Relaxed structures: Fm-3m LiF(100) on I4/mmm La2O2Te(102)

8 cells of LiF(100) on 1 of La2O2Te(102), with [001] along [010]; the film is strained by +3.7% and −2.7% in the plane and +0.0% along its normal. The learned potential PET-MAD placed the film on the substrate, for up to three pairs of terminations. DFT then relaxed up to 6 Å on each side of the interface, with the rest of the substrate held and the rest of the film rigid, and the same atoms of each slab alone.

The interface (72 F, 22 La, 72 Li, 22 O and 11 Te atoms), relaxed in r2SCAN+rVV10:
199
Lattice="4.113 0 0 0 15.4434 0 0 0 50.4" pbc="T T F"
La 2.054 13.472 6.95
O 4.111 14.414 7.332
Te 0 10.816 7.401
O 0.002 6.955 7.528
La 2.054 7.932 8.049
La 4.112 4.862 8.628
Te 2.05 2.111 9.131
O 2.056 5.897 9.188
O 2.056 13.667 9.166
La 4.112 14.738 9.707
La 2.055 11.543 10.287
O 0.001 4.895 10.928
Te 4.112 8.727 10.874
O 4.112 12.62 10.888
La 2.055 5.892 11.589
La 4.111 2.753 11.99
O 2.057 3.807 12.626
O 2.057 11.529 12.626
Te 2.057 15.39 12.626
La 0 12.54 13.263
La 2.057 9.422 13.73
O 0 2.712 14.367
Te 0 6.572 14.367
O 0 10.433 14.367
La 2.057 3.723 15.004
La 0 0.605 15.471
O 2.057 1.616 16.107
O 2.057 9.338 16.107
Te 2.057 13.199 16.107
La 0 10.35 16.744
La 2.057 7.231 17.211
O 0 0.521 17.848
Te 0 4.382 17.848
O 0 8.242 17.848
La 2.057 1.532 18.485
La 0 13.857 18.951
O 2.057 7.147 19.588
Te 2.057 11.008 19.588
O 2.057 14.869 19.588
La 0.002 8.196 20.234
La 2.061 5.046 20.669
Te 0.003 2.266 21.341
O 0.004 6.045 21.333
O 4.111 13.737 21.331
La 2.055 14.809 21.92
La 4.107 11.622 22.592
O 2.065 5.027 23.116
Te 2.06 8.773 23.147
O 2.051 12.688 23.073
La 0.008 6.065 23.636
La 2.068 3.001 24.271
Te 0 0.17 24.625
O 0.014 3.981 24.867
O 4.109 11.964 24.99
La 2.04 13.002 25.296
Li 0.029 3.707 26.871
F 2.088 3.588 26.994
Li 0.029 11.351 27.226
F 0.037 5.61 27.445
F 2.092 11.505 27.422
Li 2.09 5.557 27.518
F 2.094 7.504 27.488
Li 2.093 9.419 27.47
F 0.037 9.464 27.503
Li 0.06 15.313 27.526
Li 2.106 1.715 27.612
F 0.039 1.787 27.617
Li 0.037 7.534 27.571
F 0.026 13.319 27.608
F 2.094 15.169 27.657
Li 2.231 13.372 28.005
Li 0.041 1.799 29.515
F 2.097 1.776 29.548
Li 0.038 5.556 29.456
F 2.096 5.556 29.463
F 0.039 7.516 29.512
Li 2.095 7.513 29.492
Li 0.038 9.475 29.48
F 2.095 9.459 29.49
F 0.04 3.689 29.593
Li 2.093 3.668 29.599
Li 2.092 11.342 29.594
F 0.039 11.39 29.553
Li 0.084 13.307 29.64
F 0.041 15.25 29.593
Li 2.095 15.307 29.626
F 2.097 13.297 29.72
Li 0.04 3.682 31.535
F 0.041 5.609 31.532
Li 2.097 5.601 31.533
Li 0.041 7.519 31.51
F 2.098 7.519 31.507
F 0.041 9.445 31.523
Li 2.097 9.435 31.531
Li 0.04 11.367 31.544
F 0.042 1.746 31.552
Li 2.097 1.757 31.561
F 2.098 3.68 31.554
F 2.098 11.36 31.557
F 0.044 13.312 31.58
Li 2.106 13.314 31.611
Li 0.041 15.268 31.554
F 2.099 15.266 31.568
Li 0.043 1.736 33.533
F 2.099 1.736 33.533
F 0.043 3.666 33.533
Li 2.099 3.666 33.533
Li 0.043 5.596 33.533
F 2.099 5.596 33.533
F 0.043 7.527 33.533
Li 2.099 7.527 33.533
Li 0.043 9.457 33.533
F 2.099 9.457 33.533
F 0.043 11.388 33.533
Li 2.099 11.388 33.533
Li 0.043 13.318 33.533
F 2.099 13.318 33.533
F 0.043 15.248 33.533
Li 2.099 15.248 33.533
F 0.043 1.736 35.517
Li 2.099 1.736 35.517
Li 0.043 3.666 35.517
F 2.099 3.666 35.517
F 0.043 5.596 35.517
Li 2.099 5.596 35.517
Li 0.043 7.527 35.517
F 2.099 7.527 35.517
F 0.043 9.457 35.517
Li 2.099 9.457 35.517
Li 0.043 11.388 35.517
F 2.099 11.388 35.517
F 0.043 13.318 35.517
Li 2.099 13.318 35.517
Li 0.043 15.248 35.517
F 2.099 15.248 35.517
Li 0.043 1.736 37.501
F 2.099 1.736 37.501
F 0.043 3.666 37.501
Li 2.099 3.666 37.501
Li 0.043 5.596 37.501
F 2.099 5.596 37.501
F 0.043 7.527 37.501
Li 2.099 7.527 37.501
Li 0.043 9.457 37.501
F 2.099 9.457 37.501
F 0.043 11.388 37.501
Li 2.099 11.388 37.501
Li 0.043 13.318 37.501
F 2.099 13.318 37.501
F 0.043 15.248 37.501
Li 2.099 15.248 37.501
F 0.043 1.736 39.484
Li 2.099 1.736 39.484
Li 0.043 3.666 39.484
F 2.099 3.666 39.484
F 0.043 5.596 39.484
Li 2.099 5.596 39.484
Li 0.043 7.527 39.484
F 2.099 7.527 39.484
F 0.043 9.457 39.484
Li 2.099 9.457 39.484
Li 0.043 11.388 39.484
F 2.099 11.388 39.484
F 0.043 13.318 39.484
Li 2.099 13.318 39.484
Li 0.043 15.248 39.484
F 2.099 15.248 39.484
Li 0.052 1.736 41.481
F 2.099 1.736 41.471
F 0.042 3.666 41.471
Li 2.109 3.666 41.481
Li 0.052 5.597 41.481
F 2.099 5.596 41.471
F 0.042 7.527 41.471
Li 2.109 7.527 41.481
Li 0.052 9.457 41.481
F 2.099 9.457 41.471
F 0.042 11.388 41.471
Li 2.109 11.388 41.481
Li 0.052 13.318 41.481
F 2.099 13.318 41.471
F 0.042 15.249 41.471
Li 2.109 15.249 41.481
Li 2.103 1.734 43.414
Li 0.047 3.664 43.414
Li 2.103 5.594 43.414
Li 0.047 7.525 43.414
Li 2.103 9.455 43.414
Li 0.047 11.386 43.414
Li 2.103 13.316 43.414
Li 0.047 15.247 43.414
F 0.045 1.736 43.496
F 2.101 3.667 43.496
F 0.045 5.597 43.496
F 2.101 7.528 43.496
F 0.045 9.458 43.496
F 2.101 11.388 43.496
F 0.045 13.319 43.496
F 2.101 15.249 43.496

The strained slab of Fm-3m LiF(100) alone (72 F and 72 Li atoms), relaxed in r2SCAN+rVV10:
144
Lattice="4.113 0 0 0 15.4434 0 0 0 30.24" pbc="T T F"
F 0.052 1.725 7.157
Li 2.111 1.726 7.216
Li 0.053 3.657 7.216
F 2.108 3.656 7.157
F 0.052 5.586 7.157
Li 2.109 5.587 7.216
Li 0.052 7.517 7.216
F 2.108 7.517 7.157
F 0.052 9.447 7.156
Li 2.11 9.448 7.216
Li 0.055 11.378 7.215
F 2.108 11.378 7.156
F 0.051 13.308 7.156
Li 2.114 13.309 7.216
Li 0.056 15.239 7.216
F 2.108 15.238 7.156
Li 0.051 1.727 9.156
F 2.108 1.726 9.168
F 0.051 3.656 9.168
Li 2.107 3.656 9.156
Li 0.051 5.587 9.156
F 2.108 5.587 9.168
F 0.051 7.517 9.168
Li 2.108 7.518 9.156
Li 0.051 9.448 9.156
F 2.108 9.448 9.168
F 0.052 11.378 9.168
Li 2.108 11.378 9.156
Li 0.052 13.309 9.156
F 2.108 13.309 9.168
F 0.052 15.239 9.168
Li 2.108 15.239 9.155
F 0.051 1.726 11.152
Li 2.107 1.727 11.153
Li 0.05 3.657 11.153
F 2.107 3.657 11.152
F 0.051 5.587 11.152
Li 2.107 5.588 11.153
Li 0.05 7.518 11.153
F 2.107 7.518 11.152
F 0.051 9.448 11.152
Li 2.107 9.448 11.153
Li 0.05 11.379 11.153
F 2.107 11.379 11.152
F 0.051 13.309 11.152
Li 2.107 13.309 11.153
Li 0.05 15.24 11.153
F 2.107 15.239 11.152
Li 0.05 1.727 13.14
F 2.106 1.727 13.14
F 0.05 3.658 13.14
Li 2.106 3.658 13.14
Li 0.05 5.588 13.14
F 2.106 5.588 13.14
F 0.05 7.518 13.14
Li 2.106 7.518 13.14
Li 0.05 9.449 13.14
F 2.106 9.449 13.14
F 0.05 11.379 13.14
Li 2.106 11.379 13.14
Li 0.05 13.31 13.14
F 2.106 13.31 13.14
F 0.05 15.24 13.14
Li 2.106 15.24 13.14
F 0.05 1.727 15.123
Li 2.106 1.727 15.123
Li 0.05 3.658 15.123
F 2.106 3.658 15.123
F 0.05 5.588 15.123
Li 2.106 5.588 15.123
Li 0.05 7.518 15.123
F 2.106 7.518 15.123
F 0.05 9.449 15.123
Li 2.106 9.449 15.123
Li 0.05 11.379 15.123
F 2.106 11.379 15.123
F 0.05 13.31 15.123
Li 2.106 13.31 15.123
Li 0.05 15.24 15.123
F 2.106 15.24 15.123
Li 0.05 1.727 17.107
F 2.106 1.727 17.107
F 0.05 3.658 17.107
Li 2.106 3.658 17.107
Li 0.05 5.588 17.107
F 2.106 5.588 17.107
F 0.05 7.518 17.107
Li 2.106 7.518 17.107
Li 0.05 9.449 17.107
F 2.106 9.449 17.107
F 0.05 11.379 17.107
Li 2.106 11.379 17.107
Li 0.05 13.31 17.107
F 2.106 13.31 17.107
F 0.05 15.24 17.107
Li 2.106 15.24 17.107
F 0.05 1.727 19.091
Li 2.106 1.727 19.091
Li 0.05 3.658 19.091
F 2.106 3.658 19.091
F 0.05 5.588 19.091
Li 2.106 5.588 19.091
Li 0.05 7.518 19.091
F 2.106 7.518 19.091
F 0.05 9.449 19.091
Li 2.106 9.449 19.091
Li 0.05 11.379 19.091
F 2.106 11.379 19.091
F 0.05 13.31 19.091
Li 2.106 13.31 19.091
Li 0.05 15.24 19.091
F 2.106 15.24 19.091
Li 0.059 1.727 21.087
F 2.106 1.727 21.077
F 0.049 3.658 21.077
Li 2.116 3.658 21.087
Li 0.059 5.588 21.087
F 2.106 5.588 21.077
F 0.049 7.519 21.077
Li 2.116 7.519 21.087
Li 0.059 9.449 21.087
F 2.106 9.449 21.077
F 0.049 11.379 21.077
Li 2.116 11.38 21.087
Li 0.059 13.31 21.087
F 2.106 13.31 21.077
F 0.049 15.24 21.077
Li 2.116 15.24 21.087
Li 2.11 1.725 23.021
Li 0.054 3.656 23.021
Li 2.11 5.586 23.021
Li 0.054 7.516 23.021
Li 2.11 9.447 23.021
Li 0.054 11.377 23.021
Li 2.11 13.308 23.021
Li 0.054 15.238 23.021
F 0.051 1.728 23.102
F 2.108 3.658 23.102
F 0.051 5.589 23.102
F 2.108 7.519 23.102
F 0.051 9.45 23.102
F 2.108 11.38 23.102
F 0.051 13.31 23.102
F 2.108 15.241 23.102
